Relaxed structures from a DFT study of a C vacancy near the interface of SiO2 on the polar faces of 4H-SiC

They can include metastable forms and reference structures, such as a clean host or a free molecule. Learned potentials proposed many of the starting structures, and made any amorphous part.

A periodic cell (C90H8O63Si120, charge -1, net moment 1 μB), relaxed in r2SCAN:
281
Lattice="11.0972 0 0 -0.4268 11.089 0 -0.8096 0.6209 25.9901" pbc="T T T"
C 4.077 4.637 0.489
C 4.953 1.646 0.619
C 3.19 7.623 0.61
C 7.98 1.044 0.725
C 0.988 5.301 0.721
C 6.184 6.86 0.669
C 8.3 9.029 0.692
C 2.34 10.559 0.749
C 10.87 0.112 0.759
C 1.902 2.379 0.755
C 10.03 3.054 0.778
C 7.052 3.896 0.76
C 9.201 6.071 0.809
C 0.21 8.29 0.802
C 5.328 9.819 0.753
Si 3.644 2.899 1.224
Si 2.768 5.854 1.164
Si 6.615 2.183 1.332
Si 5.755 5.135 1.281
Si 7.869 7.325 1.347
Si 4.902 8.086 1.302
Si 7.053 10.323 1.263
Si 4.062 11.048 1.338
Si 1.482 0.656 1.38
Si 0.622 3.578 1.382
Si 8.752 4.323 1.386
Si -0.208 6.587 1.434
Si 1.929 8.816 1.352
Si 10.01 9.498 1.381
Si 9.65 1.365 1.492
C 2.757 5.841 3.111
C 6.615 2.167 3.217
C 3.636 2.9 3.15
C 5.737 5.119 3.178
C 7.885 7.328 3.228
C 4.914 8.059 3.157
C 1.946 8.797 3.238
C 7.056 10.318 3.176
C 4.074 11.062 3.196
C 1.494 0.658 3.258
C 9.62 1.388 3.325
C 0.63 3.604 3.259
C 8.746 4.363 3.256
C -0.212 6.572 3.284
C 10.033 9.519 3.264
Si 6.199 0.446 3.843
Si 3.217 1.17 3.842
Si 5.323 3.397 3.832
Si 2.354 4.122 3.815
Si 7.441 5.605 3.847
Si 4.452 6.356 3.81
Si 6.586 8.579 3.837
Si 0.232 1.884 3.919
Si 8.314 2.639 3.884
Si 10.454 4.843 3.89
Si 1.508 7.069 3.858
Si 9.589 7.804 3.889
Si 3.692 9.324 3.867
Si 0.673 10.005 3.897
Si 8.749 10.745 3.896
C 6.225 0.462 5.732
C 3.222 1.134 5.747
C 5.316 3.404 5.735
C 2.346 4.093 5.729
C 7.426 5.611 5.739
C 4.408 6.381 5.702
C 1.441 7.006 5.746
C 6.483 8.602 5.723
C 0.224 1.866 5.794
C 8.312 2.639 5.765
C 10.431 4.83 5.769
C 9.554 7.805 5.771
C 0.737 9.968 5.792
C 8.759 10.739 5.778
Si 5.7 5.161 6.346
Si 4.527 8.246 6.333
Si 1.524 0.629 6.401
Si 9.591 1.386 6.381
Si 6.596 2.164 6.369
Si 3.629 2.871 6.377
Si 0.64 3.61 6.376
Si 8.716 4.369 6.367
Si 2.748 5.823 6.368
Si -0.25 6.563 6.373
Si 7.791 7.361 6.352
Si 10.061 9.508 6.4
Si 7.016 10.274 6.379
Si 4.12 10.982 6.364
Si 2.041 8.639 6.482
C 8.714 4.365 8.249
C 5.705 5.131 8.236
C 7.834 7.347 8.234
C 1.481 0.664 8.295
C 9.573 1.393 8.258
C 6.574 2.14 8.257
C 3.607 2.888 8.282
C 0.635 3.626 8.259
C 2.742 5.844 8.282
C -0.237 6.581 8.255
C 4.839 8.094 8.273
C 10.004 9.535 8.288
C 7.002 10.289 8.282
C 4.031 11.029 8.296
C 1.867 8.78 8.361
Si 10.027 3.111 8.847
Si 6.973 3.875 8.832
Si 9.135 6.124 8.824
Si 7.864 0.924 8.908
Si 4.874 1.656 8.933
Si 1.904 2.398 8.92
Si 4.017 4.616 8.911
Si 1.037 5.349 8.91
Si 6.124 6.863 8.865
Si 3.171 7.569 8.945
Si 0.172 8.298 8.928
Si 8.28 9.057 8.896
Si 5.292 9.788 8.922
Si 2.327 10.514 8.923
Si -0.667 11.266 8.906
C 10.036 3.102 10.714
C 6.968 3.859 10.689
C 9.14 6.127 10.68
C 7.865 0.931 10.828
C 1.896 2.413 10.835
C 4.022 4.615 10.828
C 1.034 5.348 10.829
C 6.146 6.841 10.783
C 0.166 8.295 10.821
C 8.28 9.054 10.801
C 5.297 9.793 10.838
C 2.317 10.527 10.819
C -0.678 11.278 10.806
C 4.869 1.659 10.874
C 3.176 7.565 10.853
Si 8.715 4.362 11.106
Si 1.462 0.678 11.416
Si 5.754 5.104 11.389
Si -0.279 6.564 11.41
Si 7.86 7.308 11.389
Si 1.878 8.8 11.432
Si 9.995 9.547 11.409
Si 7.005 10.287 11.445
Si 9.574 1.431 11.452
Si 6.592 2.173 11.45
Si 3.589 2.907 11.501
Si 0.59 3.626 11.458
Si 2.748 5.846 11.467
Si 4.886 8.067 11.471
Si 4.011 11.005 11.485
C 8.724 4.345 12.833
C 1.463 0.682 13.28
C 5.799 5.088 13.278
C -0.303 6.536 13.318
C 7.884 7.279 13.295
C 1.862 8.801 13.313
C 9.999 9.567 13.284
C 7.008 10.287 13.34
C 9.57 1.459 13.441
C 6.606 2.183 13.391
C 0.551 3.63 13.422
C 2.767 5.861 13.379
C 4.905 8.061 13.422
C 4.007 10.987 13.414
C 3.569 2.926 13.472
Si 7.62 5.445 13.806
Si 8.34 2.885 13.89
Si 10.179 4.797 13.864
Si 4.539 6.305 13.934
Si 1.404 7.076 13.912
Si 9.579 7.821 13.861
Si 0.602 10.05 13.901
Si 8.714 10.787 13.943
Si 6.156 0.434 13.971
Si 3.151 1.153 13.971
Si 0.211 1.879 14.002
Si 5.334 3.418 13.967
Si 6.647 8.535 13.976
Si 3.542 9.223 14.042
Si 2.233 4.198 14.054
C 8.701 4.411 15.159
H 1.244 7.148 15.36
O 9.521 7.956 15.496
O 6.05 0.439 15.592
O 2.948 1.036 15.608
O 5.498 3.627 15.605
O 4.777 6.168 15.569
O 6.973 8.576 15.614
O 0.657 10.219 15.553
O 8.719 10.534 15.581
O 0.417 1.667 15.67
O 1.984 4.478 15.678
O 3.316 8.952 15.666
Si 8.472 9.021 16.143
Si 1.522 0.554 16.233
H 8.68 4.452 16.245
Si 5.176 4.916 16.529
Si 6.212 0.757 17.15
H 10.389 1.753 17.081
Si 2.392 5.135 17.109
O 2.436 6.752 17.114
Si 3.075 8.249 17.12
O 7.437 1.795 17.322
O 3.874 4.572 17.427
O 4.875 1.468 17.749
O 6.269 5.283 17.66
O 8.743 8.975 17.713
O 4.54 8.179 17.79
O 1.222 11.512 17.836
O 10.009 1.543 17.947
O 6.067 10.418 17.881
O 2.094 9.11 18.082
O 1.493 4.585 18.338
Si 8.601 2.164 18.382
O 8.719 3.786 18.518
Si 5.569 9.072 18.642
O 8.945 6.494 18.704
Si 8.384 8 18.946
Si 1.477 10.333 18.948
O 6.772 8.075 19.057
Si 4.551 2.221 19.151
O 2.988 2.604 19.291
Si 5.878 5.044 19.256
O 5.484 3.489 19.425
Si 8.699 5.087 19.486
O 0.059 10.019 19.647
Si 1.879 3.709 19.662
H 4.829 5.941 19.73
O 8.16 1.464 19.775
O 4.833 9.55 19.985
O 7.224 5.239 20.138
O 0.523 3.004 20.203
O 2.497 10.68 20.181
O 4.969 1.163 20.291
O 9.041 8.599 20.282
O 9.8 4.88 20.643
Si 4.053 10.769 20.68
Si 10.09 9.702 20.819
O 2.435 4.66 20.88
Si 8.67 1.178 21.277
Si -0.518 3.616 21.3
O 9.259 11.002 21.304
O 9.517 2.49 21.728
O 1.05 6.711 21.741
O -0.229 9.036 22.073
O 7.351 0.938 22.2
Si 1.655 5.265 22.176
O 4.526 10.672 22.226
O 0.412 4.234 22.496
Si 0.2 7.647 22.757
Si 5.631 11.53 23.069
O 9.972 6.804 23.198
O 2.537 5.536 23.502
O 5.234 1.587 23.818
O 1.156 7.925 24.035
O 8.852 4.462 24.089
O 4.095 3.708 24.184
O 9.79 2.038 24.315
O 5.094 5.991 24.281
O 3.951 8.181 24.251
O 6.693 8.258 24.252
O 2.401 10.116 24.319
O 8.724 10.386 24.321
O 6.181 10.661 24.298
O 0.016 11.238 24.326
O 2.636 1.579 24.352
Si 9.599 5.883 24.471
Si 3.69 5.185 24.597
Si 4.083 2.219 24.737
Si 5.343 7.512 24.801
Si 2.458 8.562 24.759
Si 7.335 9.675 24.832
Si 1.516 11.317 24.901
Si 9.652 11.63 24.889
Si 8.819 3.127 25.044
O 7.466 2.146 25.313
O -0.084 5.675 25.278
O 8.549 6.764 25.346
H 1.005 3.008 25.65
H 6.279 4.511 25.655
H -0.616 8.866 25.696
H 4.493 10.458 25.652

A periodic cell (C90H8O63Si120), relaxed in r2SCAN:
281
Lattice="11.0972 0 0 -0.4268 11.089 0 -0.8096 0.6209 25.9901" pbc="T T T"
C 4.067 4.683 0.487
C 4.948 1.698 0.593
C 3.178 7.671 0.635
C 7.968 1.081 0.723
C 1.89 2.42 0.745
C 0.978 5.34 0.727
C 6.157 6.916 0.714
C 8.293 9.065 0.702
C 2.33 10.605 0.743
C 10.858 0.147 0.756
C 10.018 3.09 0.78
C 7.044 3.946 0.761
C 9.194 6.114 0.82
C 0.213 8.334 0.833
C 5.316 9.857 0.77
Si 3.634 2.946 1.202
Si 2.759 5.895 1.166
Si 6.607 2.228 1.314
Si 5.741 5.177 1.288
Si 7.046 10.357 1.262
Si 4.054 11.111 1.3
Si 1.466 0.697 1.366
Si 0.61 3.614 1.376
Si 8.746 4.362 1.385
Si -0.212 6.626 1.444
Si 7.858 7.366 1.362
Si 4.872 8.142 1.353
Si 1.931 8.87 1.372
Si 10.002 9.537 1.385
Si 9.639 1.4 1.486
C 3.625 2.956 3.13
C 2.751 5.882 3.122
C 4.07 11.161 3.147
C 1.477 0.696 3.246
C 6.613 2.212 3.203
C 5.726 5.161 3.188
C 7.872 7.361 3.248
C 7.047 10.342 3.181
C 9.608 1.414 3.321
C 0.621 3.635 3.256
C 8.743 4.396 3.258
C -0.209 6.609 3.297
C 4.862 8.141 3.259
C 1.959 8.861 3.286
C 10.024 9.55 3.271
Si 6.205 0.493 3.809
Si 3.189 1.244 3.803
Si 5.314 3.427 3.823
Si 2.34 4.158 3.808
Si 4.438 6.384 3.83
Si 0.216 1.914 3.911
Si 8.311 2.668 3.876
Si 10.452 4.872 3.891
Si 7.437 5.628 3.853
Si 1.514 7.108 3.866
Si 9.584 7.833 3.896
Si 6.573 8.609 3.858
Si 3.667 9.511 3.899
Si 0.654 10.049 3.902
Si 8.74 10.771 3.895
C 6.204 0.441 5.7
C 3.181 1.191 5.706
C 5.314 3.381 5.727
C 2.331 4.099 5.723
C 7.429 5.601 5.745
C 4.423 6.299 5.728
C 0.204 1.872 5.787
C 8.301 2.634 5.758
C 10.433 4.837 5.769
C 1.468 7.018 5.756
C 9.556 7.808 5.778
C 6.468 8.58 5.758
C 0.729 9.981 5.796
C 8.742 10.734 5.777
Si 4.043 11 6.173
Si 1.506 0.647 6.395
Si 9.578 1.383 6.38
Si 6.59 2.143 6.358
Si 3.616 2.886 6.368
Si 0.63 3.608 6.377
Si 8.72 4.359 6.37
Si 5.723 5.102 6.361
Si 2.739 5.796 6.386
Si -0.244 6.563 6.381
Si 7.808 7.337 6.373
Si 10.051 9.51 6.408
Si 7.003 10.271 6.387
Si 4.686 8.007 6.454
Si 2.03 8.646 6.481
C 6.574 2.103 8.241
C 8.719 4.339 8.249
C 5.718 5.089 8.245
C 7.845 7.318 8.246
C 4.016 10.941 8.168
C 1.481 0.647 8.284
C 9.572 1.373 8.254
C 3.607 2.858 8.267
C 0.635 3.605 8.257
C 2.747 5.811 8.289
C -0.229 6.559 8.257
C 4.869 8.018 8.322
C 1.887 8.746 8.344
C 10.01 9.515 8.289
C 7.003 10.263 8.279
Si 6.98 3.833 8.836
Si 9.146 6.095 8.834
Si 7.867 0.897 8.909
Si 4.87 1.601 8.879
Si 1.904 2.376 8.918
Si 10.03 3.087 8.851
Si 4.027 4.578 8.92
Si 1.039 5.321 8.919
Si 6.158 6.801 8.908
Si 0.177 8.272 8.927
Si 8.287 9.031 8.905
Si 5.295 9.752 8.902
Si 2.327 10.486 8.897
Si -0.666 11.247 8.907
Si 3.174 7.525 8.969
C 10.042 3.074 10.713
C 6.974 3.823 10.688
C 9.15 6.098 10.684
C 7.871 0.9 10.82
C 4.869 1.61 10.832
C 1.899 2.386 10.826
C 4.03 4.581 10.828
C 1.04 5.319 10.831
C 6.16 6.801 10.803
C 0.176 8.269 10.814
C 8.285 9.025 10.802
C 5.297 9.761 10.816
C 2.324 10.498 10.794
C -0.674 11.252 10.8
C 3.181 7.533 10.858
Si 8.721 4.331 11.11
Si 1.467 0.65 11.409
Si 6.592 2.135 11.439
Si 5.763 5.065 11.4
Si -0.271 6.536 11.416
Si 7.873 7.278 11.404
Si 1.885 8.775 11.432
Si 10.001 9.522 11.409
Si 7.008 10.258 11.441
Si 9.579 1.404 11.454
Si 3.595 2.869 11.49
Si 0.595 3.597 11.462
Si 2.754 5.811 11.475
Si 4.894 8.036 11.475
Si 4.013 10.97 11.475
C 8.729 4.317 12.834
C 1.469 0.653 13.268
C 5.806 5.056 13.28
C -0.296 6.51 13.319
C 7.892 7.25 13.302
C 1.868 8.776 13.307
C 10.005 9.539 13.279
C 7.01 10.259 13.333
C 9.575 1.431 13.433
C 6.606 2.152 13.377
C 0.557 3.602 13.418
C 2.775 5.832 13.378
C 4.912 8.034 13.418
C 4.012 10.957 13.4
C 3.576 2.893 13.459
Si 7.626 5.415 13.812
Si 8.343 2.855 13.886
Si 10.184 4.767 13.866
Si 4.547 6.276 13.936
Si 1.412 7.05 13.913
Si 9.587 7.795 13.868
Si 0.608 10.025 13.899
Si 8.718 10.759 13.938
Si 6.158 0.407 13.969
Si 3.156 1.123 13.963
Si 0.218 1.85 13.998
Si 5.338 3.387 13.967
Si 6.654 8.508 13.979
Si 3.548 9.196 14.042
Si 2.24 4.168 14.054
C 8.705 4.378 15.159
H 1.254 7.127 15.36
O 9.529 7.937 15.5
O 0.665 10.197 15.547
O 6.048 0.425 15.587
O 2.956 1.008 15.596
O 5.499 3.598 15.601
O 4.789 6.142 15.565
O 6.98 8.556 15.614
O 8.723 10.514 15.572
O 0.426 1.642 15.66
O 1.993 4.452 15.675
O 3.323 8.927 15.662
Si 8.479 9.004 16.147
Si 1.531 0.531 16.23
H 8.683 4.417 16.245
Si 5.184 4.889 16.529
Si 6.214 0.745 17.149
H 10.396 1.742 17.089
Si 2.399 5.114 17.108
O 2.447 6.731 17.105
Si 3.08 8.23 17.123
O 7.442 1.782 17.313
O 3.88 4.548 17.423
O 6.279 5.261 17.654
O 8.752 8.97 17.714
O 4.879 1.456 17.751
O 4.544 8.168 17.794
O 1.235 11.498 17.831
O 6.071 10.404 17.874
O 10.011 1.529 17.951
O 2.092 9.092 18.076
O 1.498 4.569 18.337
Si 8.602 2.16 18.376
O 8.728 3.782 18.503
Si 5.577 9.061 18.644
O 8.956 6.49 18.697
Si 8.394 7.994 18.948
Si 1.484 10.318 18.945
O 6.782 8.064 19.053
Si 4.559 2.211 19.155
O 2.999 2.603 19.306
Si 5.89 5.031 19.253
O 5.499 3.475 19.424
Si 8.71 5.082 19.475
O 0.064 10.019 19.644
Si 1.886 3.705 19.669
H 4.839 5.928 19.721
O 8.154 1.474 19.773
O 4.851 9.541 19.991
O 7.236 5.231 20.131
O 0.536 2.996 20.217
O 2.508 10.662 20.176
O 4.977 1.152 20.294
O 9.051 8.594 20.284
O 9.811 4.876 20.633
Si 4.062 10.757 20.68
Si 10.092 9.709 20.815
O 2.429 4.676 20.881
Si 8.669 1.185 21.272
Si -0.513 3.616 21.301
O 9.253 11.006 21.296
O 9.52 2.493 21.733
O 1.048 6.735 21.751
O -0.225 9.065 22.081
O 7.353 0.944 22.203
Si 1.647 5.284 22.173
O 4.529 10.668 22.231
O 0.408 4.251 22.5
Si 0.2 7.676 22.762
Si 5.625 11.546 23.061
O 9.968 6.838 23.205
O 2.53 5.566 23.502
O 5.22 1.612 23.793
O 8.833 4.508 24.101
O 1.147 7.954 24.054
O 4.111 3.756 24.173
O 2.625 1.626 24.345
O 9.777 2.078 24.319
O 5.089 6.042 24.314
O 3.937 8.225 24.276
O 6.68 8.291 24.286
O 2.39 10.157 24.324
O 8.715 10.417 24.327
O 6.168 10.7 24.316
O 0.003 11.28 24.321
Si 9.593 5.924 24.476
Si 3.685 5.226 24.591
Si 4.08 2.261 24.707
Si 5.322 7.564 24.831
Si 2.443 8.606 24.772
Si 7.325 9.713 24.84
Si 1.503 11.362 24.889
Si 9.638 11.667 24.882
Si 8.803 3.166 25.041
O 7.451 2.182 25.312
O -0.091 5.705 25.288
O 8.559 6.818 25.361
H 0.988 3.048 25.64
H 6.269 4.57 25.656
H -0.587 8.913 25.726
H 4.487 10.454 25.667

A periodic cell (C90H8O63Si120), relaxed in r2SCAN:
281
Lattice="11.0972 0 0 -0.4268 11.089 0 -0.8096 0.6209 25.9901" pbc="T T T"
C 4.091 4.601 0.498
C 3.205 7.592 0.617
C 7.99 1.008 0.726
C 4.953 1.591 0.671
C 1.006 5.271 0.721
C 6.212 6.811 0.653
C 8.311 8.993 0.687
C 10.878 0.082 0.758
C 1.912 2.351 0.758
C 10.045 3.019 0.779
C 7.067 3.842 0.767
C 9.227 6.033 0.811
C 0.234 8.264 0.83
C 5.335 9.784 0.77
C 2.347 10.527 0.772
Si 3.649 2.864 1.238
Si 2.784 5.822 1.162
Si 5.777 5.087 1.268
Si 7.895 7.282 1.328
Si 4.933 8.033 1.274
Si 7.065 10.291 1.255
Si 1.483 0.633 1.381
Si 6.622 2.132 1.354
Si 0.633 3.551 1.38
Si 8.77 4.283 1.384
Si -0.182 6.556 1.442
Si 1.954 8.791 1.373
Si 10.017 9.471 1.376
Si 4.058 10.989 1.39
Si 9.659 1.335 1.49
C 2.776 5.817 3.114
C 4.972 7.979 3.123
C 6.611 2.103 3.244
C 3.637 2.862 3.165
C 5.767 5.057 3.168
C 7.928 7.28 3.21
C 7.059 10.284 3.176
C 1.485 0.649 3.261
C 9.619 1.365 3.325
C 0.639 3.59 3.259
C 8.763 4.325 3.259
C -0.176 6.554 3.299
C 1.977 8.786 3.285
C 10.034 9.502 3.258
C 4.052 10.963 3.293
Si 5.328 3.347 3.835
Si 2.357 4.106 3.819
Si 7.466 5.565 3.837
Si 4.489 6.28 3.772
Si 6.652 8.531 3.785
Si 6.174 0.379 3.882
Si 3.195 1.141 3.87
Si 0.221 1.882 3.92
Si 8.309 2.604 3.89
Si 10.47 4.831 3.893
Si 1.543 7.068 3.875
Si 9.619 7.785 3.882
Si 3.763 9.154 3.905
Si 0.653 10.014 3.893
Si 8.744 10.73 3.894
C 5.303 3.365 5.737
C 2.333 4.155 5.733
C 7.449 5.587 5.73
C 4.467 6.306 5.675
C 6.623 8.551 5.683
C 6.066 0.338 5.776
C 3.129 1.215 5.765
C 0.168 1.927 5.796
C 8.265 2.615 5.771
C 10.454 4.879 5.772
C 1.565 7.179 5.771
C 9.596 7.815 5.764
C 0.578 10.08 5.781
C 8.693 10.76 5.777
Si 4.869 8.077 6.15
Si 5.737 5.098 6.342
Si 7.875 7.318 6.345
Si 1.435 0.712 6.412
Si 9.553 1.399 6.388
Si 6.537 2.1 6.383
Si 3.597 2.917 6.39
Si 0.632 3.652 6.384
Si 8.726 4.359 6.367
Si 2.774 5.878 6.376
Si -0.184 6.626 6.378
Si 9.985 9.544 6.403
Si 6.98 10.262 6.389
Si 1.938 9.002 6.478
Si 3.835 10.994 6.48
C 4.824 8.124 8.146
C 8.716 4.372 8.243
C 5.707 5.13 8.225
C 7.843 7.351 8.22
C 1.451 0.698 8.306
C 9.553 1.408 8.262
C 6.555 2.139 8.264
C 3.592 2.912 8.29
C 0.627 3.652 8.263
C 2.746 5.87 8.275
C -0.226 6.608 8.252
C 1.865 8.839 8.341
C 9.985 9.556 8.287
C 6.986 10.291 8.281
C 3.993 11.064 8.348
Si 6.975 3.878 8.831
Si 9.142 6.132 8.821
Si 6.124 6.87 8.828
Si 7.849 0.932 8.917
Si 1.888 2.428 8.936
Si 10.021 3.124 8.854
Si 4.014 4.636 8.915
Si 1.038 5.371 8.913
Si 3.162 7.601 8.899
Si 0.164 8.324 8.922
Si 8.27 9.065 8.901
Si 5.273 9.81 8.903
Si -0.691 11.288 8.92
Si 4.859 1.687 8.96
Si 2.295 10.559 8.969
C 10.028 3.117 10.717
C 6.962 3.873 10.684
C 9.137 6.141 10.672
C 6.13 6.865 10.748
C 7.852 0.944 10.829
C 1.884 2.435 10.843
C 4.014 4.635 10.823
C 1.029 5.368 10.824
C 3.171 7.597 10.814
C 0.162 8.318 10.81
C 8.27 9.069 10.796
C 5.281 9.805 10.817
C 2.294 10.556 10.841
C -0.694 11.297 10.812
C 4.857 1.682 10.885
Si 8.709 4.377 11.107
Si 1.442 0.705 11.434
Si 5.746 5.123 11.378
Si -0.284 6.583 11.407
Si 7.851 7.324 11.377
Si 1.869 8.822 11.432
Si 9.985 9.566 11.411
Si 6.992 10.3 11.441
Si 9.561 1.448 11.463
Si 6.583 2.19 11.458
Si 3.577 2.929 11.512
Si 0.58 3.647 11.467
Si 2.742 5.872 11.456
Si 4.875 8.086 11.459
Si 3.998 11.025 11.49
C 8.715 4.361 12.832
C 1.45 0.703 13.288
C 5.791 5.108 13.264
C -0.312 6.555 13.308
C 7.871 7.294 13.278
C 1.853 8.817 13.308
C 9.99 9.582 13.28
C 6.995 10.301 13.331
C 9.559 1.476 13.446
C 6.598 2.201 13.391
C 0.54 3.65 13.423
C 2.759 5.884 13.365
C 4.894 8.077 13.405
C 3.998 11.004 13.412
C 3.559 2.946 13.474
Si 7.61 5.463 13.801
Si 8.33 2.904 13.894
Si 10.169 4.817 13.864
Si 4.531 6.323 13.927
Si 1.395 7.094 13.91
Si 9.567 7.836 13.853
Si 0.593 10.068 13.903
Si 8.702 10.8 13.944
Si 6.147 0.451 13.972
Si 3.141 1.171 13.977
Si 0.2 1.899 14.013
Si 5.326 3.439 13.966
Si 6.636 8.549 13.967
Si 3.534 9.238 14.041
Si 2.224 4.22 14.053
C 8.69 4.435 15.158
H 1.234 7.161 15.357
O 9.505 7.962 15.485
O 6.046 0.451 15.589
O 2.939 1.05 15.61
O 5.496 3.651 15.598
O 4.773 6.186 15.557
O 6.96 8.582 15.602
O 0.649 10.234 15.551
O 8.703 10.539 15.577
O 0.41 1.684 15.676
O 1.974 4.502 15.671
O 3.313 8.961 15.66
Si 8.457 9.025 16.141
Si 1.513 0.567 16.239
H 8.667 4.477 16.244
Si 5.171 4.938 16.527
H 10.387 1.764 17.1
Si 2.384 5.15 17.108
O 2.425 6.767 17.106
Si 3.07 8.26 17.119
Si 6.212 0.754 17.152
O 7.432 1.796 17.326
O 3.866 4.589 17.416
O 6.263 5.301 17.657
O 8.735 8.969 17.708
O 1.639 0.433 17.84
O 4.872 1.45 17.756
O 4.535 8.184 17.786
O 6.078 10.409 17.864
O 10.001 1.532 17.957
O 2.09 9.125 18.075
O 1.488 4.593 18.336
Si 8.594 2.158 18.392
O 8.713 3.78 18.526
Si 5.57 9.073 18.637
O 8.941 6.489 18.704
Si 8.38 7.995 18.945
Si 1.472 10.341 18.95
Si 4.546 2.221 19.148
O 6.767 8.071 19.056
O 2.982 2.602 19.269
Si 5.873 5.05 19.253
O 5.479 3.492 19.404
Si 8.694 5.084 19.489
Si 1.874 3.703 19.651
H 4.822 5.942 19.732
O 0.057 10.022 19.651
O 8.153 1.449 19.782
O 4.838 9.568 19.975
O 7.217 5.239 20.138
O 0.517 3.001 20.192
O 2.495 10.685 20.181
O 4.959 1.179 20.306
O 9.039 8.597 20.279
O 9.793 4.877 20.649
Si 4.051 10.777 20.678
Si 10.09 9.693 20.822
O 2.44 4.639 20.878
Si 8.668 1.167 21.283
Si -0.523 3.608 21.294
O 9.258 10.99 21.321
O 9.515 2.481 21.729
O 1.076 6.694 21.75
O -0.225 9.016 22.071
O 7.353 0.927 22.217
Si 1.662 5.238 22.174
O 4.523 10.665 22.225
O 0.411 4.219 22.493
Si 0.213 7.63 22.752
Si 5.636 11.5 23.076
O 9.992 6.778 23.2
O 2.548 5.482 23.507
O 5.242 1.53 23.871
O 1.165 7.908 24.038
O 8.868 4.434 24.097
O 4.122 3.66 24.238
O 6.717 8.209 24.246
O 9.804 2.004 24.312
O 5.103 5.946 24.276
O 3.966 8.144 24.258
O 2.428 10.092 24.343
O 8.739 10.349 24.323
O 6.186 10.609 24.293
O 0.031 11.194 24.344
O 2.637 1.554 24.384
Si 9.627 5.852 24.467
Si 3.7 5.143 24.599
Si 4.091 2.168 24.776
Si 5.362 7.467 24.784
Si 2.473 8.532 24.759
Si 7.349 9.634 24.82
Si 1.528 11.283 24.918
Si 9.662 11.596 24.885
Si 8.834 3.093 25.04
O 7.482 2.11 25.32
O -0.057 5.638 25.28
O 8.593 6.74 25.354
H 1.019 2.985 25.653
H 6.294 4.434 25.663
H -0.565 8.845 25.723
H 4.479 10.455 25.669
